Relaxed structures from a DFT study of B substituting for Si at the (103)[010] symmetric tilt grain boundary in C11b MoSi2

They can include metastable forms and reference structures, such as a clean host or a free molecule. Learned potentials proposed many of the starting structures, and made any amorphous part.

A periodic cell (BMo60Si119), relaxed in r2SCAN with the first 15 atoms held:
180
Lattice="8.0044 6.1925 0 -8.0044 6.1925 0 0 0 24.2458" pbc="T T T"
Si -2.401 2.335 0
Si 0.8 2.334 0
Mo -4.002 4.344 0
Mo -0.8 4.344 0
Mo 2.401 4.343 0
Mo 5.603 4.344 0
Si -5.603 6.363 0
Si -2.401 6.364 0
Si 0.8 6.364 0
Si 4.002 6.364 0
Si 7.204 6.364 0
Si -4.002 8.527 0
Si -0.8 8.527 0
Si 2.401 8.527 0
Mo 0.8 10.536 0
Mo -0.81 1.862 2.026
Mo 2.393 1.862 2.026
Si -2.407 3.917 2.023
Si 0.796 3.917 2.024
Si 3.998 3.917 2.024
Si -7.209 5.997 2.024
Si -4.007 5.997 2.023
Si -0.805 5.997 2.024
Si 2.397 5.997 2.023
Si 5.599 5.997 2.023
Mo -2.41 8.054 2.026
Mo 0.791 8.054 2.027
Mo 3.992 8.054 2.026
Si -0.805 10.11 2.024
Si 2.396 10.11 2.024
Si 0.796 1.438 4.036
Mo -5.609 5.58 4.048
Mo -2.407 5.58 4.047
Mo 0.796 5.58 4.047
Mo 3.998 5.58 4.048
Mo 7.199 5.58 4.048
Si -4.007 7.63 4.038
Si -0.805 7.631 4.038
Si 2.396 7.63 4.038
Si 5.598 7.63 4.036
Si -4.008 3.523 4.063
Si -0.805 3.523 4.061
Si 2.398 3.523 4.063
Si -2.405 9.716 4.064
Si 0.795 9.715 4.064
Si -0.805 1.041 6.086
Mo -2.407 3.096 6.071
Mo 0.796 3.096 6.071
Mo 4.001 3.097 6.076
Si -4.011 5.151 6.058
Si -0.806 5.154 6.055
Si 2.4 5.151 6.058
Si 5.6 5.152 6.06
Si -5.608 7.234 6.087
Si -2.405 7.235 6.087
Si 0.795 7.235 6.087
Si 3.998 7.234 6.087
Mo -0.805 9.291 6.081
Mo 2.393 9.29 6.077
Si 0.794 11.344 6.06
Si -0.805 2.671 8.076
Si 2.397 2.672 8.078
Si -5.618 4.751 8.119
Si -2.404 4.76 8.099
Si 0.796 4.76 8.099
Si 4.009 4.751 8.119
Mo -7.21 6.801 8.099
Mo -4.008 6.808 8.096
Mo -0.805 6.808 8.091
Mo 2.398 6.808 8.096
Mo 5.601 6.801 8.099
Si -2.402 8.865 8.092
Si 0.793 8.864 8.092
Si 3.998 8.864 8.079
Si -0.804 10.941 8.129
Si -2.4 2.279 10.106
Si 0.794 2.279 10.106
Mo -4.007 4.335 10.108
Mo -0.806 4.338 10.105
Mo 2.396 4.335 10.109
Si -5.61 6.388 10.116
Si -2.4 6.398 10.11
Si 0.791 6.397 10.11
Si 4.002 6.388 10.117
Si 7.2 6.382 10.128
Si -4.005 8.471 10.115
Si -0.803 8.498 10.149
Si 2.398 8.471 10.115
Mo -2.387 10.519 10.169
Mo 0.776 10.518 10.17
Mo -0.801 1.873 12.123
Mo 2.396 1.854 12.123
Si -2.4 3.87 12.123
Si 0.798 3.87 12.123
Si 3.974 3.864 12.123
Si -7.23 6.037 12.123
Si -3.997 6.03 12.123
Si -0.801 6.028 12.123
Si 2.395 6.03 12.123
Si 5.629 6.036 12.123
Mo 4.006 8.046 12.123
Mo -2.391 8.053 12.123
Mo 0.789 8.053 12.123
B -0.803 9.805 12.124
Si 2.428 10.057 12.123
Si -2.395 2.279 14.139
Si 0.799 2.279 14.139
Mo -3.997 4.335 14.137
Mo -0.795 4.339 14.141
Mo 2.406 4.335 14.138
Si -5.603 6.388 14.13
Si -2.393 6.397 14.136
Si 0.797 6.398 14.136
Si 4.008 6.388 14.129
Si 7.207 6.382 14.118
Si -4 8.471 14.131
Si -0.799 8.498 14.097
Si 2.403 8.471 14.131
Mo -2.377 10.518 14.076
Mo 0.786 10.519 14.076
Si -5.611 4.751 16.126
Si -2.398 4.76 16.147
Si 0.803 4.76 16.147
Si 4.016 4.751 16.127
Mo -7.203 6.801 16.147
Mo -4 6.808 16.149
Mo 2.405 6.808 16.15
Mo 5.608 6.801 16.147
Si -0.798 10.941 16.117
Si -0.797 2.671 16.17
Si 2.404 2.672 16.167
Mo -0.797 6.808 16.155
Si -2.395 8.864 16.153
Si 0.8 8.865 16.154
Si 4.006 8.865 16.167
Si -0.797 1.041 18.16
Mo -2.399 3.096 18.175
Mo 0.804 3.096 18.175
Si -4.002 5.151 18.188
Si -0.797 5.154 18.191
Si 2.409 5.151 18.188
Si 5.609 5.152 18.185
Si -5.6 7.234 18.159
Si -2.397 7.235 18.159
Si 0.803 7.235 18.159
Si 4.006 7.234 18.159
Mo -3.996 9.289 18.169
Mo -0.797 9.291 18.165
Mo 2.401 9.29 18.169
Si 0.802 11.344 18.185
Si 0.804 1.438 20.209
Si -4 3.523 20.183
Si -0.797 3.523 20.185
Si 2.406 3.523 20.183
Mo -5.6 5.58 20.198
Mo -2.398 5.58 20.199
Mo 0.805 5.58 20.199
Mo 4.007 5.58 20.198
Mo 7.208 5.58 20.198
Si -3.998 7.63 20.208
Si -0.797 7.631 20.208
Si 2.405 7.63 20.208
Si 5.606 7.63 20.209
Si -2.397 9.715 20.181
Si 0.803 9.715 20.181
Mo -0.793 1.862 22.22
Si -2.398 3.917 22.222
Si 0.805 3.917 22.222
Si 4.007 3.917 22.222
Si -7.2 5.997 22.222
Si -3.999 5.997 22.222
Si -0.797 5.997 22.222
Si 2.405 5.997 22.222
Si 5.607 5.997 22.222
Mo -5.595 8.054 22.22
Mo -2.394 8.054 22.219
Mo 0.807 8.054 22.22
Mo 4.009 8.054 22.22
Si -0.797 10.11 22.222
Si 2.405 10.11 22.222

A periodic cell (BMo60Si119), relaxed in r2SCAN with the first 15 atoms held:
180
Lattice="8.0044 6.1925 0 -8.0044 6.1925 0 0 0 24.2458" pbc="T T T"
Si -2.401 2.335 0
Si 0.8 2.334 0
Mo -4.002 4.344 0
Mo -0.8 4.344 0
Mo 2.401 4.343 0
Mo 5.603 4.344 0
Si -5.603 6.363 0
Si -2.401 6.364 0
Si 0.8 6.364 0
Si 4.002 6.364 0
Si 7.204 6.364 0
Si -4.002 8.527 0
Si -0.8 8.527 0
Si 2.401 8.527 0
Mo 0.8 10.536 0
Mo -0.75 1.862 2.023
Si -2.376 3.918 2.023
Si 0.826 3.918 2.023
Si 4.028 3.917 2.024
Si -7.177 5.997 2.023
Si -3.975 5.998 2.023
Si -0.772 5.997 2.023
Si 2.43 5.997 2.023
Si 5.631 5.997 2.023
Mo -5.553 8.054 2.024
Mo -2.351 8.054 2.024
Mo 0.851 8.054 2.024
Mo 4.052 8.054 2.023
Si -0.775 10.11 2.024
Si 2.427 10.11 2.023
Si 0.829 1.439 4.037
Mo -5.575 5.581 4.044
Mo -2.372 5.581 4.043
Mo 0.83 5.581 4.044
Mo 4.032 5.581 4.044
Si -3.974 7.631 4.037
Si -0.771 7.632 4.037
Si 2.43 7.632 4.037
Si 5.632 7.631 4.036
Mo -0.772 11.774 4.044
Si -3.972 3.524 4.061
Si -0.77 3.524 4.061
Si 2.432 3.524 4.062
Si -2.371 9.717 4.062
Si 0.831 9.717 4.062
Si -0.771 1.042 6.088
Mo -2.373 3.098 6.067
Mo 0.829 3.1 6.068
Si -3.973 5.154 6.054
Si -0.77 5.155 6.054
Si 2.434 5.154 6.058
Si 5.633 5.152 6.06
Si -5.578 7.235 6.09
Si -2.371 7.238 6.085
Si 0.837 7.235 6.09
Si 4.034 7.235 6.088
Mo -3.973 9.292 6.07
Mo -0.772 9.292 6.07
Mo 2.431 9.293 6.068
Si 0.828 11.346 6.058
Si -0.771 2.67 8.08
Si 2.43 2.676 8.08
Si -5.578 4.76 8.103
Si -2.373 4.76 8.098
Si 0.831 4.761 8.103
Si 4.03 4.767 8.114
Mo -7.179 6.809 8.095
Mo -3.974 6.811 8.089
Mo -0.772 6.811 8.09
Mo 2.433 6.81 8.094
Mo 5.632 6.808 8.096
Si -2.373 8.874 8.084
Si 0.83 8.868 8.081
Si 4.031 8.861 8.08
Si -0.773 10.957 8.115
Si -2.378 2.284 10.104
Si 0.815 2.275 10.111
Mo -3.955 4.341 10.106
Mo -0.753 4.34 10.106
Mo 2.452 4.34 10.114
Si -5.585 6.397 10.11
Si -2.376 6.398 10.108
Si 0.834 6.397 10.109
Si -3.981 8.475 10.113
Si -0.773 8.476 10.114
Si 2.439 8.466 10.112
Mo -2.358 10.522 10.125
Mo 0.844 10.532 10.117
Si 4.104 6.368 10.197
Si 7.16 6.373 10.184
Mo -0.826 1.842 12.122
Mo 2.401 1.861 12.123
Si -2.401 3.864 12.123
Si 0.794 3.86 12.123
Si 4.026 3.907 12.12
Si -7.203 6.042 12.123
Si -4.001 6.034 12.123
Si -0.8 6.034 12.123
Si 2.402 6.042 12.122
B 5.604 6.133 12.122
Mo -2.401 8.048 12.123
Mo 4.029 8.034 12.124
Mo 0.802 8.053 12.123
Si -0.823 10.1 12.126
Si 2.409 10.052 12.123
Si 7.103 6.367 14.049
Si -2.423 2.284 14.141
Si 0.764 2.273 14.134
Mo -4.048 4.34 14.139
Mo -0.846 4.341 14.14
Mo 2.36 4.34 14.129
Mo 5.562 4.329 14.122
Si -5.636 6.397 14.137
Si -2.426 6.398 14.138
Si 0.783 6.397 14.136
Si 4.047 6.373 14.062
Si -4.028 8.476 14.132
Si -0.821 8.475 14.133
Si 2.388 8.467 14.135
Mo 0.752 10.533 14.132
Si -5.633 4.761 16.143
Si -2.428 4.76 16.148
Si 0.776 4.76 16.142
Si 3.976 4.765 16.131
Mo 5.575 6.808 16.15
Si -0.827 10.959 16.132
Mo 0.769 0.617 16.152
Si -0.828 2.669 16.166
Si 2.372 2.676 16.165
Mo -4.03 6.811 16.156
Mo -0.828 6.811 16.157
Mo 2.377 6.809 16.152
Si -2.429 8.874 16.162
Si 0.773 8.868 16.166
Si 3.974 8.862 16.166
Si -0.831 1.043 18.157
Mo -2.43 3.099 18.179
Mo 0.772 3.1 18.178
Mo 3.974 3.099 18.176
Si -4.033 5.155 18.191
Si -0.829 5.155 18.191
Si 2.374 5.154 18.187
Si 5.573 5.153 18.186
Si -5.639 7.235 18.155
Si -2.431 7.238 18.161
Si 0.776 7.235 18.156
Si 3.974 7.235 18.157
Mo -0.829 9.292 18.176
Mo 2.374 9.292 18.178
Si 0.768 11.347 18.187
Si 0.771 1.439 20.209
Si -4.032 3.524 20.185
Si -0.83 3.524 20.185
Si 2.371 3.524 20.184
Mo -5.633 5.582 20.202
Mo -2.43 5.581 20.202
Mo 0.772 5.582 20.202
Mo 3.973 5.581 20.202
Mo 7.174 5.581 20.201
Si -4.032 7.632 20.209
Si -0.828 7.632 20.209
Si 2.373 7.632 20.209
Si 5.574 7.631 20.21
Si -2.431 9.717 20.184
Si 0.771 9.717 20.184
Mo -0.851 1.862 22.222
Mo 2.35 1.862 22.222
Si -2.427 3.918 22.223
Si 0.775 3.918 22.223
Si 3.977 3.917 22.222
Si -7.232 5.997 22.222
Si -4.03 5.998 22.223
Si -0.828 5.997 22.223
Si 2.374 5.997 22.223
Si 5.576 5.997 22.223
Mo -2.452 8.054 22.222
Mo 0.749 8.054 22.222
Mo 3.951 8.054 22.222
Si -0.827 10.11 22.222
Si 2.375 10.11 22.223

A periodic cell (BMo60Si119), relaxed in r2SCAN with the first 15 atoms held:
180
Lattice="8.0044 6.1925 0 -8.0044 6.1925 0 0 0 24.2458" pbc="T T T"
Si -2.401 2.335 0
Si 0.8 2.334 0
Mo -4.002 4.344 0
Mo -0.8 4.344 0
Mo 2.401 4.343 0
Mo 5.603 4.344 0
Si -5.603 6.363 0
Si -2.401 6.364 0
Si 0.8 6.364 0
Si 4.002 6.364 0
Si 7.204 6.364 0
Si -4.002 8.527 0
Si -0.8 8.527 0
Si 2.401 8.527 0
Mo 0.8 10.536 0
Mo -0.746 1.862 2.022
Si -2.372 3.917 2.025
Si 0.829 3.917 2.024
Si 4.031 3.917 2.024
Si -7.174 5.997 2.023
Si -3.972 5.996 2.023
Si -0.77 5.997 2.023
Si 2.432 5.996 2.023
Si 5.634 5.997 2.023
Mo -5.549 8.054 2.022
Mo -2.347 8.054 2.022
Mo 0.854 8.054 2.022
Mo 4.056 8.054 2.021
Si -0.773 10.11 2.024
Si 2.429 10.109 2.025
Si 0.834 1.439 4.036
Mo -5.571 5.581 4.041
Mo -2.368 5.581 4.041
Mo 0.834 5.582 4.041
Mo 4.035 5.581 4.041
Si -3.97 7.63 4.037
Si -0.769 7.632 4.037
Si 2.433 7.632 4.035
Si 5.636 7.632 4.034
Mo -0.768 11.774 4.041
Si -3.968 3.526 4.06
Si -0.762 3.523 4.064
Si 2.436 3.522 4.062
Si -2.369 9.715 4.062
Si 0.83 9.715 4.064
Si -0.763 1.045 6.082
Mo -2.368 3.1 6.064
Mo 0.836 3.099 6.067
Si 2.437 5.149 6.057
Si 5.637 5.149 6.056
Si -3.968 5.16 6.058
Si -0.766 5.154 6.055
Si -5.57 7.244 6.086
Si -2.365 7.243 6.087
Si 0.833 7.236 6.083
Si 4.037 7.237 6.08
Mo -3.969 9.292 6.067
Mo -0.77 9.291 6.067
Mo 2.434 9.291 6.064
Si 0.835 11.347 6.054
Si -0.761 2.677 8.072
Si 2.495 2.653 8.138
Si -5.572 4.767 8.102
Si -2.366 4.766 8.103
Si 0.841 4.752 8.101
Si 4.037 4.755 8.097
Mo -7.17 6.812 8.088
Mo -3.969 6.809 8.08
Mo -0.767 6.811 8.087
Mo 2.435 6.809 8.088
Mo 5.636 6.812 8.085
Si -2.423 8.847 8.134
Si 0.829 8.87 8.072
Si 4.036 8.872 8.07
Si -0.773 10.947 8.098
Si -2.373 2.288 10.099
Si 0.83 2.288 10.098
Mo -3.948 4.346 10.101
Mo -0.744 4.343 10.106
Mo 2.478 4.314 10.103
Si 0.829 6.392 10.104
Si 4.033 6.389 10.105
Si 7.234 6.391 10.104
Si -5.517 6.47 10.09
Si -2.434 6.474 10.089
Si -0.77 8.479 10.097
Si 2.432 8.48 10.099
Mo -2.358 10.516 10.096
Mo 0.857 10.537 10.105
B -3.981 8.57 10.207
Mo -0.802 1.859 12.12
Si 4.014 3.826 12.058
Si -2.399 3.873 12.116
Si 0.802 3.865 12.116
Si -7.195 6.034 12.109
Si -4.003 6.036 12.113
Si -0.81 6.034 12.106
Si 2.407 6.026 12.113
Si 5.6 6.028 12.112
Mo -5.595 8.053 12.107
Mo -2.411 8.054 12.099
Mo 0.802 8.051 12.12
Mo 4.002 8.052 12.12
Si -0.799 10.058 12.113
Si 2.401 10.065 12.116
Si -2.43 2.283 14.135
Si 0.778 2.281 14.128
Mo -4.057 4.34 14.137
Mo -0.857 4.339 14.141
Mo 2.343 4.34 14.134
Mo 5.546 4.338 14.125
Si -5.634 6.398 14.128
Si -2.43 6.399 14.126
Si 0.766 6.395 14.129
Si 3.971 6.392 14.13
Si 7.177 6.395 14.13
Si -4.033 8.479 14.124
Si -0.837 8.474 14.125
Si 2.373 8.475 14.135
Mo 0.746 10.531 14.14
Si -5.636 4.762 16.144
Si -2.434 4.762 16.144
Si 0.771 4.759 16.141
Si 3.969 4.76 16.14
Si -0.836 10.953 16.14
Mo 0.767 0.619 16.156
Si -0.833 2.676 16.168
Si 2.367 2.676 16.166
Mo -4.036 6.812 16.153
Mo -0.835 6.812 16.155
Mo 2.368 6.811 16.156
Mo 5.569 6.81 16.155
Si -2.436 8.869 16.165
Si 0.765 8.868 16.167
Si 3.968 8.869 16.17
Si -0.835 1.046 18.162
Mo -2.434 3.101 18.179
Mo 0.768 3.101 18.179
Mo 3.97 3.1 18.178
Si -4.037 5.156 18.192
Si -0.835 5.155 18.191
Si 2.367 5.155 18.192
Si 5.568 5.155 18.192
Si -5.638 7.238 18.162
Si -2.436 7.238 18.162
Si 0.765 7.238 18.162
Si 3.967 7.238 18.163
Mo -0.835 9.293 18.178
Mo 2.368 9.293 18.179
Si 0.765 11.348 18.191
Si 0.768 1.44 20.211
Si -4.036 3.525 20.187
Si -0.834 3.525 20.187
Si 2.368 3.525 20.186
Mo -5.636 5.582 20.203
Mo -2.434 5.582 20.203
Mo 0.767 5.583 20.203
Mo 3.969 5.582 20.203
Mo 7.171 5.582 20.203
Si -4.035 7.633 20.211
Si -0.833 7.633 20.211
Si 2.368 7.633 20.212
Si 5.57 7.633 20.212
Si -2.435 9.718 20.186
Si 0.766 9.718 20.186
Mo -0.856 1.863 22.222
Mo 2.346 1.863 22.222
Si -2.43 3.919 22.224
Si 0.772 3.918 22.224
Si 3.974 3.918 22.224
Si -7.234 5.998 22.224
Si -4.032 5.998 22.224
Si -0.831 5.998 22.224
Si 2.371 5.998 22.224
Si 5.573 5.998 22.224
Mo -2.457 8.055 22.221
Mo 0.745 8.055 22.222
Mo 3.947 8.055 22.222
Si -0.829 10.111 22.224
Si 2.373 10.111 22.224

A periodic cell (BMo60Si119), relaxed in r2SCAN with the first 15 atoms held:
180
Lattice="8.0044 6.1925 0 -8.0044 6.1925 0 0 0 24.2458" pbc="T T T"
Si -2.401 2.335 0
Si 0.8 2.334 0
Mo -4.002 4.344 0
Mo -0.8 4.344 0
Mo 2.401 4.343 0
Mo 5.603 4.344 0
Si -5.603 6.363 0
Si -2.401 6.364 0
Si 0.8 6.364 0
Si 4.002 6.364 0
Si 7.204 6.364 0
Si -4.002 8.527 0
Si -0.8 8.527 0
Si 2.401 8.527 0
Mo 0.8 10.536 0
Mo -0.745 1.862 2.022
Si -2.373 3.917 2.024
Si 0.829 3.917 2.023
Si 4.031 3.917 2.023
Si -7.172 5.997 2.023
Si -3.971 5.997 2.023
Si -0.77 5.997 2.023
Si 2.432 5.997 2.022
Si 5.634 5.997 2.022
Mo -5.548 8.054 2.022
Mo -2.346 8.054 2.022
Mo 0.855 8.054 2.022
Mo 4.057 8.054 2.022
Si -0.772 10.11 2.023
Si 2.43 10.11 2.023
Si 0.835 1.439 4.036
Mo -5.569 5.581 4.043
Mo -2.368 5.582 4.043
Mo 0.833 5.581 4.042
Mo 4.035 5.581 4.041
Si -3.969 7.631 4.035
Si -0.768 7.631 4.035
Si 2.433 7.632 4.036
Si 5.636 7.633 4.035
Mo -0.767 11.774 4.041
Si -3.968 3.525 4.061
Si -0.766 3.525 4.061
Si 2.435 3.524 4.059
Si -2.367 9.717 4.058
Si 0.836 9.717 4.059
Si -0.764 1.046 6.081
Mo -2.367 3.099 6.062
Mo 0.836 3.1 6.065
Si -3.961 5.154 6.062
Si -0.77 5.154 6.061
Si 2.436 5.155 6.053
Si 5.638 5.155 6.052
Si -5.561 7.234 6.087
Si -2.366 7.235 6.086
Si 0.831 7.235 6.086
Si 4.037 7.239 6.081
Mo -3.968 9.291 6.063
Mo -0.767 9.291 6.063
Mo 2.434 9.293 6.066
Si 0.836 11.347 6.054
Si -0.77 2.684 8.073
Si 2.446 2.67 8.081
Si -5.566 4.763 8.102
Si -2.366 4.792 8.137
Si 0.833 4.762 8.1
Si 4.037 4.756 8.099
Mo -7.17 6.812 8.084
Mo -3.953 6.808 8.103
Mo -0.779 6.808 8.1
Mo 2.437 6.813 8.085
Mo 5.638 6.811 8.085
Si -2.366 8.866 8.073
Si 0.825 8.863 8.083
Si 4.043 8.879 8.074
Si -0.766 10.948 8.099
B -2.364 6.336 9.97
Si -2.37 2.294 10.1
Si 0.83 2.289 10.099
Mo 2.46 4.336 10.104
Mo -3.926 4.365 10.109
Mo -0.754 4.356 10.1
Si -5.572 6.394 10.108
Si 0.832 6.395 10.105
Si 4.035 6.395 10.105
Si 7.233 6.394 10.104
Si -3.921 8.411 10.107
Si -0.836 8.399 10.111
Si 2.433 8.484 10.1
Mo -2.345 10.526 10.099
Mo 0.856 10.531 10.104
Si -0.861 6.045 12.039
Mo -0.801 1.859 12.12
Mo 2.402 1.86 12.118
Si -2.399 3.877 12.118
Si 0.799 3.871 12.115
Si 4.007 3.86 12.111
Si -7.201 6.032 12.118
Si -3.951 6.042 12.062
Si 2.4 6.032 12.117
Si 5.604 6.03 12.117
Mo -2.403 8.056 12.12
Mo 0.798 8.052 12.115
Mo 4.003 8.052 12.118
Si -0.8 10.052 12.11
Si 2.402 10.063 12.118
Si -2.432 2.283 14.135
Si 0.775 2.281 14.135
Mo -4.059 4.335 14.142
Mo -0.859 4.336 14.134
Mo 2.345 4.34 14.138
Mo 5.548 4.342 14.138
Si -5.617 6.39 14.117
Si -2.433 6.39 14.119
Si 0.749 6.387 14.11
Si 3.969 6.395 14.134
Si 7.175 6.395 14.135
Si -4.028 8.474 14.131
Si -0.833 8.473 14.13
Si 2.367 8.472 14.135
Mo 0.745 10.531 14.139
Si -5.637 4.76 16.143
Si -2.435 4.76 16.143
Si 0.767 4.761 16.141
Si 3.968 4.76 16.144
Si -0.834 10.953 16.144
Mo 0.768 0.618 16.156
Si -0.834 2.677 16.168
Si 2.368 2.675 16.167
Mo -4.035 6.811 16.156
Mo -0.836 6.81 16.154
Mo 2.365 6.81 16.155
Mo 5.569 6.812 16.158
Si -2.436 8.867 16.168
Si 0.764 8.866 16.167
Si 3.966 8.869 16.169
Si -0.834 1.045 18.162
Mo -2.435 3.1 18.18
Mo 0.767 3.1 18.18
Mo 3.969 3.1 18.18
Si -4.038 5.154 18.191
Si -0.836 5.154 18.191
Si 2.365 5.155 18.191
Si 5.568 5.155 18.192
Si -5.637 7.237 18.162
Si -2.436 7.237 18.162
Si 0.764 7.237 18.161
Si 3.965 7.237 18.162
Mo -0.834 9.292 18.18
Mo 2.367 9.292 18.18
Si 0.766 11.347 18.192
Si 0.767 1.44 20.211
Si -4.037 3.524 20.186
Si -0.835 3.525 20.186
Si 2.367 3.525 20.187
Mo -5.637 5.582 20.203
Mo -2.435 5.582 20.203
Mo 0.767 5.582 20.203
Mo 3.969 5.582 20.203
Mo 7.171 5.582 20.203
Si -4.035 7.632 20.211
Si -0.834 7.632 20.211
Si 2.368 7.632 20.211
Si 5.57 7.632 20.211
Si -2.436 9.717 20.187
Si 0.766 9.717 20.187
Mo -0.856 1.862 22.222
Mo 2.345 1.862 22.223
Si -2.43 3.918 22.224
Si 0.772 3.918 22.224
Si 3.974 3.918 22.224
Si -7.235 5.998 22.224
Si -4.033 5.998 22.224
Si -0.831 5.997 22.224
Si 2.371 5.997 22.224
Si 5.572 5.998 22.224
Mo -2.457 8.055 22.222
Mo 0.745 8.054 22.223
Mo 3.946 8.055 22.222
Si -0.829 10.111 22.224
Si 2.373 10.111 22.224

A slab (BMo60Si119), relaxed in r2SCAN with the first 15 atoms held:
180
Lattice="8.0044 6.1925 0 -8.0044 6.1925 0 0 0 35.27" pbc="T T F"
Si -2.403 2.334 18.648
Si 0.799 2.334 18.648
Mo -4.004 4.343 18.646
Mo -0.802 4.343 18.646
Mo 2.4 4.343 18.646
Mo 5.601 4.343 18.646
Si -5.604 6.364 18.648
Si -2.403 6.364 18.648
Si 0.799 6.364 18.648
Si 4 6.364 18.648
Si 7.202 6.364 18.648
Si -4.004 8.526 18.648
Si -0.802 8.526 18.648
Si 2.4 8.526 18.648
Mo 0.799 10.535 18.646
Si -2.41 3.859 6.478
Si 0.811 3.863 6.478
Si 3.998 3.92 6.493
Si 2.407 10.112 6.491
Mo -0.797 1.807 6.597
Si -7.142 6.107 6.564
Si -3.973 6.074 6.558
Si -0.801 6.071 6.573
Si 2.371 6.073 6.556
Si 5.55 6.105 6.563
Mo -5.551 8.055 6.609
Mo 3.957 8.053 6.609
Mo -2.346 8.082 6.669
Mo 0.751 8.083 6.668
B -0.799 9.644 7.045
Si -2.395 2.266 8.492
Si 0.797 2.267 8.493
Mo -4.002 4.363 8.527
Mo -0.801 4.361 8.525
Mo 2.402 4.363 8.529
Si -5.585 6.421 8.536
Si -2.402 6.404 8.543
Si 0.803 6.403 8.543
Si 3.987 6.419 8.533
Si 7.205 6.39 8.502
Si -4.004 8.481 8.528
Si 2.406 8.48 8.527
Mo -2.382 10.54 8.503
Mo 0.783 10.54 8.504
Si -0.799 8.409 8.655
Si -5.599 4.769 10.534
Si -2.398 4.765 10.543
Si 0.798 4.766 10.543
Si 4 4.77 10.534
Si -0.8 10.967 10.537
Mo 0.804 0.626 10.57
Si -0.8 2.683 10.553
Si 2.397 2.69 10.562
Mo -3.999 6.827 10.583
Mo -0.8 6.818 10.604
Mo 2.399 6.828 10.583
Mo 5.6 6.819 10.569
Si -2.413 8.892 10.588
Si 0.814 8.892 10.588
Si 4.007 8.883 10.562
Si -0.8 1.047 12.563
Mo -2.401 3.101 12.583
Mo 0.801 3.101 12.583
Mo 4.001 3.106 12.587
Si -4.001 5.16 12.594
Si -0.8 5.154 12.601
Si 2.401 5.16 12.594
Si 5.603 5.164 12.593
Si -5.604 7.24 12.568
Si -2.403 7.241 12.58
Si 0.804 7.24 12.579
Si 4.005 7.24 12.567
Mo -0.8 9.299 12.591
Mo 2.404 9.299 12.587
Si 0.802 11.356 12.593
Si 0.8 1.442 14.615
Si -4 3.528 14.59
Si -0.8 3.526 14.591
Si 2.4 3.528 14.591
Mo -5.602 5.584 14.61
Mo -2.402 5.584 14.613
Mo 0.801 5.584 14.613
Mo 4.002 5.584 14.61
Mo 7.204 5.584 14.61
Si -4.004 7.635 14.618
Si -0.8 7.636 14.62
Si 2.403 7.635 14.618
Si 5.604 7.634 14.615
Si -2.402 9.721 14.592
Si 0.802 9.721 14.591
Mo -0.799 1.863 16.628
Mo 2.402 1.863 16.627
Si -2.401 3.919 16.628
Si 0.8 3.919 16.628
Si 4.002 3.92 16.627
Si -7.204 5.998 16.628
Si -4.003 5.997 16.629
Si -0.8 5.997 16.629
Si 2.402 5.997 16.629
Si 5.604 5.998 16.628
Mo -2.4 8.056 16.628
Mo 0.802 8.056 16.628
Mo 4.004 8.056 16.627
Si -0.8 10.112 16.627
Si 2.402 10.112 16.627
Mo -0.806 1.862 20.661
Mo 2.396 1.862 20.661
Si -2.405 3.919 20.669
Si 0.797 3.919 20.67
Si 3.999 3.919 20.669
Si -7.207 5.997 20.669
Si -4.005 5.997 20.669
Si -0.804 5.997 20.669
Si 2.398 5.997 20.669
Si 5.6 5.997 20.669
Mo -2.406 8.055 20.661
Mo 0.795 8.055 20.661
Mo 3.997 8.055 20.661
Si -0.804 10.112 20.669
Si 2.398 10.112 20.669
Si 0.797 1.442 22.682
Si -4.006 3.524 22.705
Si -0.804 3.524 22.705
Si 2.398 3.524 22.705
Mo -5.607 5.584 22.683
Mo -2.405 5.584 22.683
Mo 0.797 5.584 22.683
Mo 3.999 5.584 22.683
Mo 7.2 5.584 22.683
Si -4.006 7.634 22.682
Si -0.804 7.634 22.683
Si 2.398 7.634 22.683
Si 5.6 7.634 22.682
Si -2.405 9.717 22.705
Si 0.797 9.717 22.705
Si -0.804 1.054 24.732
Mo -2.405 3.109 24.691
Mo 0.797 3.109 24.691
Mo 3.999 3.109 24.691
Si -4.006 5.168 24.706
Si -0.804 5.168 24.706
Si 2.398 5.168 24.706
Si 5.6 5.168 24.706
Si -5.607 7.246 24.732
Si -2.405 7.247 24.732
Si 0.797 7.246 24.732
Si 3.999 7.247 24.732
Mo -0.804 9.302 24.691
Mo 2.398 9.302 24.691
Si 0.797 11.36 24.706
Mo 0.796 0.641 26.742
Si -0.803 2.699 26.733
Si 2.398 2.699 26.733
Mo -4.006 6.834 26.742
Mo -0.805 6.834 26.742
Mo 2.397 6.834 26.742
Mo 5.599 6.834 26.742
Si -2.404 8.891 26.733
Si 0.798 8.891 26.732
Si 3.999 8.891 26.733
Si -5.605 4.749 26.759
Si -2.403 4.749 26.759
Si 0.798 4.749 26.759
Si 4 4.749 26.759
Si -0.802 10.941 26.759
Si -2.405 2.354 28.694
Si 0.797 2.353 28.694
Mo -4.002 4.313 28.659
Mo -0.8 4.313 28.659
Mo 2.402 4.313 28.659
Si -4.005 8.546 28.694
Si -0.804 8.546 28.694
Si 2.398 8.546 28.694
Mo -2.401 10.506 28.659
Mo 0.801 10.506 28.659
Si -5.606 6.345 28.776
Si -2.404 6.346 28.776
Si 0.798 6.346 28.776
Si 4 6.345 28.776
Si 7.201 6.346 28.776
